Relaxed structures from a DFT study of Hf on Al's site at the 1/2⟨110⟩ 60° dislocation in Al (Fm-3m)

They can include metastable forms and reference structures, such as a clean host or a free molecule. Learned potentials proposed many of the starting structures, and made any amorphous part.

The defect in the dipole's cell (Al629Hf), relaxed in PBEsol with the first 429 atoms held:
630
Lattice="43.3893 0 -0.7098 1.2841 27.7781 0.7352 0 0 8.5178" pbc="T T T"
Al 25.912 0.876 -0.267
Al 20.826 1.059 -0.305
Al 22.583 3.271 -0.233
Al 24.313 5.518 -0.17
Al 21.109 7.94 -0.125
Al 22.811 10.21 -0.08
Al 24.48 12.485 -0.044
Al 26.127 14.764 -0.018
Al 29.335 19.42 0.063
Al 27.115 21.808 0.186
Al 3.698 10.674 0.251
Al 32.484 21.824 0.323
Al 28.861 24.051 0.342
Al 23.665 24.211 0.286
Al 25.457 26.413 0.371
Al 30.59 26.328 0.469
Al 34.118 24.101 0.629
Al 2.873 1.386 0.794
Al 4.491 3.717 0.83
Al 37.713 21.954 0.808
Al 39.265 24.295 0.781
Al 44.328 24.488 0.819
Al 41.233 19.77 0.943
Al 42.745 22.14 0.854
Al 8.019 1.49 0.991
Al 23.372 0.953 1.127
Al 18.273 1.177 1.109
Al 13.153 1.408 1.09
Al 9.747 3.768 1.118
Al 6.125 5.994 1.135
Al 36.403 19.545 1.119
Al 25.104 3.194 1.203
Al 20.053 3.373 1.179
Al 14.944 3.61 1.175
Al 21.814 5.596 1.242
Al 16.768 5.804 1.251
Al 11.492 6.012 1.274
Al 23.559 7.853 1.292
Al 18.676 8.045 1.302
Al 13.914 8.303 1.338
Al 9.278 8.399 1.398
Al 20.391 10.314 1.353
Al 15.6 10.571 1.396
Al 22.07 12.585 1.393
Al 17.28 12.84 1.433
Al 23.725 14.857 1.426
Al 31.666 19.453 1.421
Al 10.841 10.766 1.463
Al 12.485 13.056 1.479
Al 18.94 15.113 1.468
Al 14.131 15.335 1.505
Al 9.285 15.421 1.545
Al 25.39 17.122 1.455
Al 20.624 17.385 1.509
Al 15.8 17.611 1.541
Al 27.021 19.411 1.516
Al 2.543 26.828 1.519
Al 4.59 8.361 1.597
Al 6.091 10.733 1.584
Al 7.673 13.087 1.55
Al 4.438 15.35 1.617
Al 1.169 17.57 1.647
Al 6.042 17.709 1.586
Al 10.927 17.733 1.557
Al 22.338 19.655 1.564
Al 2.744 19.945 1.594
Al 17.502 19.881 1.586
Al 12.593 20.028 1.586
Al 7.667 20.05 1.58
Al 29.827 21.796 1.633
Al 24.432 21.901 1.617
Al 19.306 22.127 1.638
Al 4.342 22.299 1.57
Al 14.298 22.302 1.631
Al 9.317 22.37 1.6
Al 5.97 24.639 1.578
Al 7.621 26.969 1.622
Al 2.851 12.971 1.67
Al 26.252 24.1 1.717
Al 21.102 24.333 1.704
Al 16.026 24.549 1.694
Al 10.992 24.67 1.651
Al 12.698 26.944 1.728
Al 28.019 26.343 1.823
Al 22.895 26.523 1.777
Al 17.784 26.762 1.766
Al 31.489 24.067 1.857
Al 35.144 21.873 2.079
Al 36.709 24.197 2.152
Al 41.802 24.394 2.223
Al 5.437 1.463 2.298
Al 43.678 19.864 2.326
Al 40.24 22.048 2.268
Al 7.12 3.751 2.441
Al 42.132 17.473 2.403
Al 38.805 19.665 2.425
Al 20.826 1.059 2.534
Al 15.714 1.298 2.523
Al 10.59 1.477 2.476
Al 25.912 0.876 2.572
Al 22.583 3.271 2.606
Al 17.508 3.488 2.596
Al 12.357 3.721 2.583
Al 24.312 5.518 2.669
Al 19.304 5.694 2.663
Al 14.176 5.92 2.684
Al 8.78 6.023 2.666
Al 21.109 7.94 2.714
Al 16.274 8.166 2.736
Al 34.022 19.457 2.706
Al 11.592 8.408 2.785
Al 22.811 10.21 2.76
Al 17.988 10.436 2.791
Al 13.221 10.698 2.846
Al 24.48 12.485 2.796
Al 19.672 12.708 2.832
Al 26.127 14.764 2.822
Al 27.771 17.053 2.838
Al 6.946 8.365 2.88
Al 8.466 10.761 2.934
Al 14.886 12.964 2.875
Al 10.078 13.096 2.929
Al 21.332 14.981 2.868
Al 16.541 15.235 2.907
Al 11.711 15.399 2.942
Al 23.012 17.25 2.905
Al 18.22 17.507 2.947
Al 29.335 19.42 2.902
Al 5.264 13.044 3.023
Al 6.861 15.402 2.995
Al 3.602 17.651 3.031
Al 8.484 17.739 2.988
Al 13.367 17.689 2.969
Al 24.698 19.518 2.963
Al 19.935 19.776 2.998
Al 5.204 20.01 3.003
Al 15.051 19.967 3.008
Al 10.131 20.057 3.002
Al 27.115 21.808 3.026
Al 1.852 22.226 2.984
Al 6.83 22.35 3.002
Al 11.806 22.353 3.037
Al 3.457 24.572 2.968
Al 8.481 24.676 3.034
Al 5.082 26.911 2.983
Al 3.698 10.674 3.091
Al 2.017 15.271 3.087
Al 21.842 22.017 3.05
Al 16.796 22.224 3.058
Al 23.665 24.211 3.125
Al 18.557 24.448 3.121
Al 13.506 24.626 3.097
Al 10.161 26.978 3.105
Al 32.484 21.824 3.162
Al 28.861 24.051 3.181
Al 25.457 26.413 3.21
Al 20.337 26.644 3.191
Al 15.237 26.868 3.173
Al 30.59 26.328 3.308
Al 34.118 24.101 3.468
Al 2.873 1.386 3.633
Al 37.713 21.954 3.647
Al 39.265 24.295 3.62
Al 4.491 3.717 3.669
Al 42.745 22.14 3.694
Al 44.328 24.488 3.658
Al 8.019 1.49 3.83
Al 41.233 19.77 3.782
Al 18.273 1.177 3.948
Al 13.153 1.408 3.929
Al 23.372 0.953 3.966
Al 25.104 3.194 4.042
Al 20.053 3.373 4.018
Al 14.944 3.61 4.014
Al 9.747 3.768 3.958
Al 6.125 5.994 3.974
Al 36.403 19.545 3.958
Al 21.814 5.596 4.082
Al 16.768 5.804 4.09
Al 11.492 6.012 4.114
Al 23.559 7.853 4.131
Al 18.676 8.045 4.142
Al 13.914 8.303 4.177
Al 9.278 8.399 4.238
Al 20.391 10.314 4.192
Al 15.6 10.571 4.235
Al 22.07 12.585 4.233
Al 10.841 10.766 4.302
Al 17.28 12.84 4.272
Al 12.485 13.056 4.318
Al 23.725 14.857 4.265
Al 18.94 15.113 4.308
Al 14.131 15.335 4.344
Al 25.39 17.122 4.294
Al 20.624 17.385 4.349
Al 31.666 19.453 4.26
Al 4.59 8.361 4.436
Al 6.091 10.733 4.423
Al 7.673 13.087 4.389
Al 9.285 15.421 4.384
Al 15.8 17.611 4.38
Al 6.042 17.709 4.425
Al 10.927 17.733 4.397
Al 27.021 19.411 4.355
Al 22.338 19.655 4.403
Al 2.744 19.945 4.433
Al 17.502 19.881 4.426
Al 12.593 20.028 4.425
Al 7.667 20.05 4.419
Al 4.342 22.299 4.409
Al 9.317 22.37 4.44
Al 5.97 24.639 4.417
Al 2.543 26.828 4.358
Al 2.851 12.971 4.509
Al 4.438 15.35 4.456
Al 1.169 17.57 4.487
Al 29.827 21.796 4.472
Al 24.432 21.901 4.456
Al 19.306 22.127 4.477
Al 14.298 22.302 4.47
Al 21.102 24.333 4.543
Al 16.026 24.549 4.533
Al 10.992 24.67 4.49
Al 7.621 26.969 4.461
Al 26.252 24.1 4.556
Al 22.895 26.523 4.617
Al 17.784 26.762 4.605
Al 12.698 26.944 4.567
Al 31.489 24.067 4.696
Al 28.019 26.343 4.662
Al 35.144 21.873 4.918
Al 36.709 24.197 4.991
Al 5.437 1.463 5.137
Al 40.24 22.048 5.107
Al 41.802 24.394 5.062
Al 42.132 17.473 5.243
Al 43.678 19.864 5.165
Al 10.59 1.477 5.316
Al 7.12 3.751 5.281
Al 38.805 19.665 5.265
Al 25.912 0.876 5.411
Al 20.826 1.059 5.374
Al 15.714 1.298 5.362
Al 22.583 3.271 5.445
Al 17.508 3.488 5.436
Al 12.357 3.721 5.422
Al 24.312 5.518 5.508
Al 19.304 5.694 5.502
Al 14.176 5.92 5.523
Al 8.78 6.023 5.506
Al 34.022 19.457 5.545
Al 21.109 7.94 5.553
Al 16.274 8.166 5.576
Al 11.592 8.408 5.624
Al 22.811 10.21 5.599
Al 17.988 10.436 5.63
Al 24.48 12.485 5.635
Al 6.946 8.365 5.72
Al 13.221 10.698 5.685
Al 19.672 12.708 5.671
Al 14.886 12.964 5.714
Al 26.127 14.764 5.661
Al 21.332 14.981 5.707
Al 16.541 15.235 5.746
Al 27.771 17.053 5.677
Al 23.012 17.25 5.744
Al 29.335 19.42 5.742
Al 8.466 10.761 5.773
Al 10.078 13.096 5.768
Al 6.861 15.402 5.835
Al 11.711 15.399 5.781
Al 18.22 17.507 5.787
Al 8.484 17.739 5.827
Al 13.367 17.689 5.809
Al 24.698 19.518 5.802
Al 19.935 19.776 5.837
Al 5.204 20.01 5.842
Al 15.051 19.967 5.847
Al 10.131 20.057 5.841
Al 1.852 22.226 5.823
Al 6.83 22.35 5.841
Al 3.457 24.572 5.807
Al 5.082 26.911 5.823
Al 3.698 10.674 5.93
Al 5.264 13.044 5.863
Al 2.017 15.271 5.926
Al 3.602 17.651 5.871
Al 27.115 21.808 5.865
Al 21.842 22.017 5.889
Al 16.796 22.224 5.897
Al 11.806 22.353 5.877
Al 13.506 24.626 5.936
Al 8.481 24.676 5.873
Al 10.161 26.978 5.945
Al 32.484 21.824 6.002
Al 28.861 24.051 6.02
Al 23.665 24.211 5.965
Al 18.557 24.448 5.96
Al 25.457 26.413 6.049
Al 20.337 26.644 6.031
Al 15.237 26.868 6.012
Al 30.59 26.328 6.147
Al 34.118 24.101 6.307
Al 2.873 1.386 6.472
Al 4.491 3.717 6.508
Al 37.713 21.954 6.486
Al 42.745 22.14 6.533
Al 39.265 24.295 6.459
Al 44.328 24.488 6.497
Al 41.233 19.77 6.622
Al 8.019 1.49 6.669
Al 23.372 0.953 6.806
Al 18.273 1.177 6.787
Al 13.153 1.408 6.769
Al 9.747 3.768 6.797
Al 6.125 5.994 6.814
Al 36.403 19.545 6.797
Al 25.104 3.194 6.882
Al 20.053 3.373 6.858
Al 14.944 3.61 6.853
Al 21.814 5.596 6.921
Al 16.768 5.804 6.929
Al 11.493 6.012 6.953
Al 23.559 7.853 6.971
Al 18.676 8.045 6.981
Al 13.914 8.303 7.016
Al 20.391 10.314 7.032
Al 9.278 8.399 7.077
Al 15.6 10.571 7.074
Al 10.841 10.766 7.142
Al 22.07 12.585 7.072
Al 17.28 12.84 7.112
Al 23.725 14.857 7.105
Al 18.94 15.113 7.147
Al 25.39 17.122 7.134
Al 31.666 19.453 7.1
Al 7.673 13.087 7.228
Al 12.485 13.056 7.157
Al 14.131 15.335 7.183
Al 9.285 15.421 7.223
Al 20.624 17.385 7.188
Al 15.8 17.611 7.219
Al 10.927 17.733 7.236
Al 27.021 19.411 7.194
Al 22.338 19.655 7.243
Al 4.342 22.299 7.248
Al 2.543 26.828 7.197
Al 4.59 8.361 7.275
Al 6.091 10.733 7.262
Al 2.851 12.971 7.348
Al 4.438 15.35 7.295
Al 1.169 17.57 7.326
Al 6.042 17.709 7.265
Al 2.744 19.945 7.273
Al 17.502 19.881 7.265
Al 12.593 20.028 7.264
Al 7.667 20.05 7.258
Al 29.827 21.796 7.312
Al 24.432 21.901 7.295
Al 19.306 22.127 7.316
Al 14.298 22.302 7.31
Al 9.317 22.37 7.279
Al 5.97 24.639 7.256
Al 10.992 24.67 7.33
Al 7.621 26.969 7.301
Al 26.252 24.1 7.396
Al 21.102 24.333 7.382
Al 16.026 24.549 7.372
Al 17.784 26.762 7.445
Al 12.698 26.944 7.406
Al 31.489 24.067 7.536
Al 28.019 26.343 7.502
Al 22.895 26.523 7.456
Al 35.144 21.873 7.758
Al 36.709 24.197 7.831
Al 40.24 22.048 7.947
Al 41.802 24.394 7.901
Al 5.437 1.463 7.977
Al 43.678 19.864 8.005
Al 7.12 3.751 8.12
Al 42.132 17.473 8.082
Al 38.805 19.665 8.104
Al 15.714 1.298 8.202
Al 10.59 1.477 8.155
Al 17.508 3.488 8.275
Al 12.357 3.721 8.262
Al 19.304 5.694 8.341
Al 8.78 6.023 8.345
Al 14.176 5.92 8.362
Al 16.274 8.166 8.415
Al 34.022 19.457 8.385
Al 11.592 8.408 8.464
Al 17.988 10.436 8.47
Al 13.221 10.698 8.524
Al 19.672 12.708 8.511
Al 21.332 14.981 8.546
Al 27.771 17.053 8.516
Al 6.946 8.365 8.559
Al 8.466 10.761 8.613
Al 14.886 12.964 8.553
Al 10.078 13.096 8.607
Al 16.541 15.235 8.586
Al 11.711 15.399 8.621
Al 23.012 17.25 8.583
Al 18.22 17.507 8.626
Al 13.367 17.689 8.648
Al 24.698 19.518 8.641
Al 3.457 24.572 8.647
Al 5.264 13.044 8.702
Al 6.861 15.402 8.674
Al 3.602 17.651 8.71
Al 8.484 17.739 8.667
Al 19.935 19.776 8.677
Al 5.204 20.01 8.681
Al 15.051 19.967 8.687
Al 10.131 20.057 8.68
Al 21.842 22.017 8.728
Al 1.852 22.226 8.663
Al 16.796 22.224 8.737
Al 6.83 22.35 8.681
Al 11.806 22.353 8.716
Al 8.481 24.676 8.713
Al 5.082 26.911 8.662
Al 2.017 15.271 8.766
Al 18.557 24.448 8.8
Al 13.506 24.626 8.776
Al 10.161 26.978 8.784
Al 20.337 26.644 8.87
Al 15.237 26.868 8.852
Al 42.284 10.45 -0.291
Al 39.02 12.663 -0.26
Al 30.984 0.845 -0.166
Al 27.613 3.151 -0.192
Al 40.773 8.044 -0.185
Al 37.455 10.264 -0.183
Al 34.169 12.475 -0.151
Al 36.072 0.987 -0.061
Al 32.625 3.161 -0.121
Al 37.674 3.326 -0.065
Al 29.289 5.451 -0.143
Al 34.251 5.494 -0.105
Al 39.25 5.676 -0.103
Al 26.015 7.794 -0.126
Al 30.937 7.772 -0.119
Al 35.863 7.871 -0.128
Al 27.681 10.088 -0.096
Al 32.569 10.108 -0.125
Al 29.321 12.401 -0.083
Al 30.938 14.734 -0.088
Al 41.157 1.185 -0.001
Al 42.738 3.519 -0.028
Al 2.212 8.271 0.342
Al 0.9 5.864 0.654
Al 35.741 26.43 0.665
Al 40.847 26.628 0.754
Al 42.993 15.172 1.014
Al 39.717 17.365 1.044
Al 41.428 12.76 1.098
Al 38.171 14.957 1.146
Al 28.447 0.842 1.195
Al 43.2 8.151 1.167
Al 39.881 10.362 1.189
Al 36.603 12.568 1.215
Al 34.915 17.145 1.211
Al 33.524 0.897 1.314
Al 30.121 3.14 1.265
Al 35.138 3.224 1.328
Al 26.804 5.467 1.263
Al 31.763 5.452 1.294
Al 36.735 5.586 1.308
Al 41.76 5.769 1.325
Al 28.475 7.764 1.298
Al 33.41 7.787 1.293
Al 38.316 7.971 1.265
Al 25.24 10.133 1.331
Al 30.125 10.08 1.311
Al 35.028 10.171 1.269
Al 31.751 12.419 1.304
Al 33.346 14.78 1.28
Al 38.613 1.081 1.39
Al 40.194 3.422 1.37
Al 26.899 12.42 1.358
Al 28.534 14.724 1.372
Al 30.145 17.061 1.368
Al 1.3 10.569 1.763
Al 33.173 26.355 2.002
Al 1.904 3.622 2.148
Al 38.296 26.526 2.141
Al 0.316 1.287 2.161
Al 3.471 5.944 2.222
Al 43.394 26.728 2.2
Al 43.833 12.868 2.449
Al 40.582 15.066 2.5
Al 37.312 17.251 2.54
Al 27.613 3.15 2.649
Al 40.771 8.046 2.645
Al 37.459 10.273 2.642
Al 42.287 10.452 2.551
Al 39.02 12.666 2.579
Al 35.759 14.851 2.636
Al 30.984 0.847 2.679
Al 32.624 3.162 2.717
Al 29.289 5.45 2.7
Al 34.254 5.499 2.721
Al 39.254 5.677 2.733
Al 26.015 7.794 2.714
Al 30.936 7.771 2.714
Al 35.867 7.872 2.693
Al 27.68 10.088 2.741
Al 32.569 10.111 2.71
Al 34.171 12.474 2.683
Al 32.52 17.088 2.719
Al 36.071 0.988 2.781
Al 41.156 1.184 2.834
Al 37.675 3.325 2.767
Al 42.74 3.519 2.808
Al 29.319 12.403 2.754
Al 30.939 14.736 2.75
Al 2.212 8.271 3.183
Al 0.899 5.865 3.49
Al 35.74 26.431 3.507
Al 40.846 26.627 3.595
Al 41.425 12.758 3.941
Al 42.992 15.169 3.854
Al 39.716 17.365 3.885
Al 28.446 0.842 4.034
Al 43.194 8.153 4.005
Al 39.865 10.346 4.027
Al 38.169 14.955 3.988
Al 30.121 3.142 4.107
Al 26.803 5.468 4.103
Al 31.786 5.466 4.13
Al 36.77 5.572 4.143
Al 28.48 7.764 4.138
Al 33.39 7.81 4.121
Al 38.331 7.95 4.095
Al 30.113 10.093 4.148
Al 35.003 10.178 4.098
Al 31.734 12.427 4.142
Al 36.597 12.541 4.054
Al 33.348 14.776 4.118
Al 34.913 17.144 4.053
Al 33.526 0.902 4.157
Al 38.61 1.086 4.229
Al 35.146 3.242 4.163
Al 40.217 3.413 4.206
Al 41.777 5.759 4.161
Al 25.242 10.132 4.17
Al 26.896 12.424 4.197
Al 28.53 14.728 4.21
Al 30.146 17.059 4.207
Al 1.298 10.569 4.604
Al 33.175 26.353 4.839
Al 0.32 1.283 4.998
Al 1.905 3.62 4.987
Al 38.298 26.531 4.98
Al 43.39 26.731 5.038
Al 3.467 5.945 5.06
Al 43.832 12.866 5.289
Al 40.582 15.063 5.338
Al 42.274 10.447 5.388
Al 39.015 12.657 5.419
Al 37.31 17.25 5.38
Al 30.984 0.846 5.515
Al 27.615 3.154 5.488
Al 29.306 5.457 5.538
Hf 35.865 7.871 5.541
Al 40.769 8.033 5.487
Al 37.446 10.254 5.49
Al 34.161 12.466 5.522
Al 35.758 14.834 5.472
Al 36.071 0.999 5.619
Al 32.629 3.171 5.557
Al 37.688 3.329 5.613
Al 42.753 3.512 5.649
Al 34.262 5.506 5.567
Al 39.284 5.659 5.575
Al 26.015 7.794 5.553
Al 30.943 7.785 5.558
Al 27.679 10.091 5.582
Al 32.549 10.123 5.552
Al 29.312 12.409 5.596
Al 30.935 14.736 5.59
Al 32.52 17.088 5.558
Al 41.16 1.183 5.676
Al 2.21 8.272 6.021
Al 0.901 5.863 6.33
Al 35.741 26.433 6.344
Al 40.844 26.629 6.433
Al 42.993 15.171 6.694
Al 39.716 17.366 6.724
Al 43.194 8.152 6.845
Al 41.426 12.757 6.773
Al 38.168 14.955 6.821
Al 28.446 0.843 6.873
Al 30.123 3.143 6.939
Al 26.804 5.468 6.939
Al 39.863 10.347 6.871
Al 36.597 12.542 6.897
Al 34.913 17.143 6.889
Al 33.527 0.903 6.988
Al 35.149 3.245 7.01
Al 31.786 5.468 6.976
Al 36.763 5.58 6.995
Al 41.776 5.758 7.006
Al 28.48 7.763 6.976
Al 33.394 7.808 6.982
Al 38.339 7.949 6.953
Al 25.243 10.132 7.01
Al 30.113 10.091 6.993
Al 34.998 10.183 6.957
Al 26.896 12.424 7.037
Al 31.736 12.426 6.986
Al 33.348 14.777 6.956
Al 30.146 17.059 7.046
Al 38.61 1.086 7.071
Al 40.215 3.414 7.052
Al 28.53 14.727 7.052
Al 1.297 10.568 7.44
Al 33.173 26.352 7.678
Al 0.32 1.285 7.841
Al 1.906 3.62 7.828
Al 38.297 26.53 7.817
Al 3.469 5.944 7.9
Al 43.39 26.73 7.878
Al 43.833 12.868 8.127
Al 40.581 15.064 8.174
Al 37.311 17.252 8.218
Al 35.758 14.851 8.309
Al 32.52 17.089 8.396

The defect in the perfect supercell (Al242Hf), relaxed in PBEsol with the first 39 atoms held:
243
Lattice="22.1298 0 1.4196 12.2943 20.8642 1.4196 0 0 8.5178" pbc="T T T"
Al 7.377 6.955 1.42
Al 9.016 9.273 1.42
Al 8.196 4.637 2.839
Al 9.836 6.955 2.839
Al 6.557 9.273 2.839
Al 11.475 9.273 2.839
Al 18.032 11.591 2.839
Al 22.949 11.591 2.839
Al 19.671 13.91 2.839
Al 21.31 16.228 2.839
Al 7.377 6.955 4.259
Al 9.016 9.273 4.259
Al 20.491 11.591 4.259
Al 25.408 11.591 4.259
Al 22.13 13.91 4.259
Al 8.196 4.637 5.679
Al 9.836 6.955 5.679
Al 6.557 9.273 5.679
Al 11.475 9.273 5.679
Al 18.032 11.591 5.679
Al 22.949 11.591 5.679
Al 19.671 13.91 5.679
Al 21.31 16.228 5.679
Al 7.377 6.955 7.098
Al 9.016 9.273 7.098
Al 20.491 11.591 7.098
Al 25.408 11.591 7.098
Al 22.13 13.91 7.098
Al 8.196 4.637 8.518
Al 9.836 6.955 8.518
Al 6.557 9.273 8.518
Al 11.475 9.273 8.518
Al 18.032 11.591 8.518
Al 22.949 11.591 8.518
Al 19.671 13.91 8.518
Al 21.31 16.228 8.518
Al 20.491 11.591 9.937
Al 25.408 11.591 9.937
Al 22.13 13.91 9.937
Al 0.015 0.006 0.011
Al 2.462 0.004 1.424
Al 7.38 0 1.419
Al 12.296 -0.001 1.418
Al 4.097 2.324 1.42
Al 9.016 2.319 1.42
Al 13.921 2.331 1.42
Al 18.855 2.326 1.436
Al 5.737 4.637 1.419
Al 10.65 4.641 1.419
Al 15.561 4.645 1.423
Al 12.292 6.96 1.421
Al 17.216 6.95 1.418
Al 13.937 9.274 1.418
Al 10.652 11.595 1.42
Al 15.57 11.59 1.419
Al 12.291 13.914 1.419
Al 13.947 16.22 1.424
Al 4.92 0.003 2.84
Al 9.835 0.002 2.837
Al 19.674 0.003 2.847
Al 1.652 2.344 2.84
Al 6.556 2.322 2.84
Al 11.472 2.32 2.841
Al 16.399 2.317 2.844
Al 3.285 4.648 2.841
Al 13.114 4.642 2.841
Al 18.035 4.636 2.845
Al 22.968 4.656 2.84
Al 4.918 6.956 2.839
Al 14.755 6.957 2.84
Al 19.674 6.954 2.839
Al 24.595 6.963 2.837
Al 16.394 9.273 2.839
Al 21.312 9.276 2.838
Al 26.231 9.272 2.842
Al 8.195 11.588 2.839
Al 13.111 11.59 2.839
Al 27.867 11.587 2.838
Al 9.832 13.912 2.836
Al 14.753 13.907 2.842
Al 24.587 13.907 2.839
Al 29.504 13.904 2.833
Al 11.471 16.227 2.844
Al 16.396 16.226 2.841
Al 26.225 16.222 2.834
Al 31.134 16.233 2.843
Al 18.033 18.546 2.84
Al 22.951 18.546 2.838
Al 27.871 18.535 2.844
Al 13.108 18.55 2.845
Al 21.331 2.345 2.85
Al 32.783 18.537 2.857
Al 29.493 20.86 2.851
Al 2.462 0.005 4.258
Al 7.377 -0.001 4.26
Al 22.121 0.027 4.26
Al 4.098 2.323 4.261
Al 9.011 2.321 4.26
Al 13.937 2.319 4.259
Al 18.883 2.318 4.26
Al 5.737 4.639 4.26
Al 10.656 4.635 4.26
Al 15.578 4.635 4.259
Al 20.506 4.656 4.26
Al 12.296 6.956 4.258
Al 17.213 6.954 4.259
Al 22.138 6.964 4.26
Al 13.931 9.275 4.26
Al 18.856 9.272 4.26
Al 23.773 9.279 4.258
Al 10.652 11.592 4.258
Al 15.576 11.589 4.259
Al 12.293 13.91 4.26
Al 17.211 13.909 4.261
Al 27.04 13.902 4.253
Al 13.929 16.23 4.26
Al 18.85 16.23 4.258
Al 23.77 16.225 4.258
Al 28.669 16.21 4.257
Al 15.569 18.546 4.26
Al 20.495 18.544 4.258
Al 25.409 18.541 4.257
Al 30.307 18.523 4.268
Al 27.045 20.859 4.261
Al 0.013 0.004 5.668
Al 4.916 0.001 5.68
Al 9.833 0.001 5.679
Al 1.635 2.33 5.674
Al 6.555 2.318 5.679
Al 11.473 2.319 5.678
Al 16.399 2.314 5.674
Al 21.329 2.342 5.671
Al 3.281 4.642 5.683
Al 13.111 4.638 5.677
Al 18.036 4.638 5.675
Al 22.968 4.655 5.68
Al 4.92 6.958 5.679
Al 14.754 6.957 5.676
Al 19.675 6.952 5.682
Al 24.597 6.963 5.684
Al 16.396 9.274 5.679
Al 21.312 9.275 5.679
Al 26.232 9.275 5.677
Al 8.196 11.588 5.679
Al 13.113 11.591 5.679
Al 27.865 11.587 5.679
Al 9.833 13.911 5.679
Al 14.752 13.907 5.678
Al 24.589 13.908 5.679
Al 29.5 13.9 5.677
Al 11.472 16.228 5.674
Al 16.393 16.222 5.678
Al 26.221 16.217 5.676
Al 31.131 16.208 5.677
Al 13.108 18.548 5.675
Al 18.034 18.545 5.677
Al 22.95 18.543 5.677
Al 27.855 18.52 5.678
Al 32.754 18.546 5.679
Al 29.516 20.838 5.679
Al 24.586 20.862 5.678
Al 7.378 0 7.098
Al 12.297 -0.001 7.098
Al 4.085 2.314 7.098
Al 9.018 2.32 7.098
Al 13.922 2.33 7.097
Al 18.854 2.327 7.082
Al 5.737 4.634 7.099
Al 10.652 4.641 7.097
Al 15.56 4.644 7.095
Al 20.503 4.631 7.094
Al 12.291 6.96 7.097
Al 17.216 6.95 7.099
Al 22.134 6.96 7.104
Al 13.937 9.274 7.099
Al 18.855 9.269 7.098
Al 23.771 9.278 7.099
Al 10.654 11.593 7.099
Al 15.57 11.59 7.1
Al 12.291 13.914 7.1
Al 17.215 13.904 7.097
Al 27.042 13.902 7.101
Al 13.946 16.219 7.096
Al 18.856 16.224 7.099
Al 23.77 16.228 7.099
Al 28.668 16.208 7.098
Al 15.586 18.534 7.099
Al 20.49 18.545 7.098
Al 25.41 18.541 7.097
Al 30.306 18.519 7.088
Al 27.045 20.861 7.095
Al 31.963 20.862 7.092
Al 4.915 0.001 8.518
Al 9.834 0 8.517
Al 14.754 0.012 8.517
Hf 19.671 0 8.519
Al 1.637 2.327 8.525
Al 6.556 2.318 8.516
Al 11.47 2.321 8.518
Al 16.371 2.329 8.517
Al 21.32 2.33 8.517
Al 3.28 4.642 8.516
Al 13.097 4.647 8.517
Al 18.022 4.628 8.518
Al 22.961 4.649 8.519
Al 19.675 6.942 8.518
Al 4.92 6.955 8.519
Al 14.753 6.955 8.518
Al 24.594 6.962 8.519
Al 16.395 9.273 8.518
Al 21.309 9.273 8.519
Al 26.23 9.274 8.52
Al 8.198 11.591 8.517
Al 13.112 11.592 8.518
Al 27.865 11.588 8.517
Al 9.832 13.922 8.518
Al 14.754 13.909 8.518
Al 24.587 13.909 8.516
Al 29.505 13.905 8.52
Al 11.485 16.236 8.518
Al 16.41 16.217 8.519
Al 26.227 16.223 8.519
Al 31.131 16.231 8.511
Al 13.135 18.535 8.52
Al 18.036 18.544 8.518
Al 22.951 18.547 8.519
Al 27.87 18.537 8.511
Al 32.782 18.538 8.503
Al 14.752 20.852 8.52
Al 29.492 20.859 8.508
Al 20.506 4.633 9.944
Al 22.133 6.959 9.935
Al 18.854 9.271 9.937
Al 23.773 9.276 9.939
Al 17.215 13.905 9.939
Al 27.043 13.902 9.936
Al 18.855 16.224 9.938
Al 23.77 16.231 9.936
Al 28.675 16.216 9.935
Al 15.585 18.534 9.939
Al 20.489 18.545 9.937
Al 30.317 18.535 9.939
Al 25.422 18.55 9.937
